Relaxed crystal structures

Pd2AsSe (P21/c), relaxed in r2SCAN:
{"group": "P2_1/c", "cell": {"a": 7.973, "b": 6.297, "c": 5.832, "beta": 96.69}, "sites": [["Pd", "4e", 0.1137, 0.2077, 0.0038], ["Pd", "4e", 0.3374, 0.7216, 0.5615], ["As", "4e", 0.1113, 0.5834, 0.8163], ["Se", "4e", 0.3651, 0.0734, 0.7743]]}

Tb2SeS (R3m), relaxed in r2SCAN:
{"group": "R3m", "cell": {"a": 3.913, "c": 20.658}, "sites": [["Tb", "3a", 0, 0, 0], ["Tb", "3a", 0, 0, 0.1848], ["Se", "3a", 0, 0, 0.4245], ["S", "3a", 0, 0, 0.5946]]}

Tb2SeS (R-3m), relaxed in r2SCAN:
{"group": "R-3m", "cell": {"a": 3.985, "c": 19.773}, "sites": [["Tb", "6c", 0, 0, 0.259], ["S", "3a", 0, 0, 0], ["Se", "3b", 0, 0, 0.5]]}

Tb2SeS (I41/amd), relaxed in r2SCAN:
{"group": "I4_1/amd", "origin": 1, "cell": {"a": 5.655, "c": 11.312}, "sites": [["Tb", "8e", 0, 0, 0.242], ["S", "4a", 0, 0, 0], ["Se", "4b", 0, 0, 0.5]]}

Hg2SeS (P-4m2), relaxed in LDA:
{"group": "P-4m2", "cell": {"a": 4.195, "c": 5.945}, "sites": [["Hg", "2g", 0, 0.5, 0.2628], ["Se", "1a", 0, 0, 0], ["S", "1c", 0.5, 0.5, 0.5]]}

HgS (F-43m), relaxed in r2SCAN:
{"group": "F-43m", "cell": {"a": 5.928}, "sites": [["Hg", "4a", 0, 0, 0], ["S", "4c", 0.25, 0.25, 0.25]]}

Y2SbSe (Pmmn), relaxed in r2SCAN:
{"group": "Pmmn", "origin": 2, "cell": {"a": 4.229, "b": 6.013, "c": 8.473}, "sites": [["Y", "2a", 0.25, 0.25, 0.1174], ["Y", "2a", 0.25, 0.25, 0.6327], ["Sb", "2b", 0.25, 0.75, 0.6277], ["Se", "2b", 0.25, 0.75, 0.1219]]}

La2PSe (R-3m), relaxed in r2SCAN:
{"group": "R-3m", "cell": {"a": 4.285, "c": 21.285}, "sites": [["La", "6c", 0, 0, 0.2556], ["P", "3a", 0, 0, 0], ["Se", "3b", 0, 0, 0.5]]}

Sc2SeS (R-3m), relaxed in r2SCAN:
{"group": "R-3m", "cell": {"a": 3.764, "c": 18.597}, "sites": [["Sc", "6c", 0, 0, 0.2602], ["S", "3a", 0, 0, 0], ["Se", "3b", 0, 0, 0.5]]}

Y2SbSe (R-3m), relaxed in r2SCAN:
{"group": "R-3m", "cell": {"a": 4.243, "c": 20.688}, "sites": [["Y", "6c", 0, 0, 0.2532], ["Se", "3a", 0, 0, 0], ["Sb", "3b", 0, 0, 0.5]]}
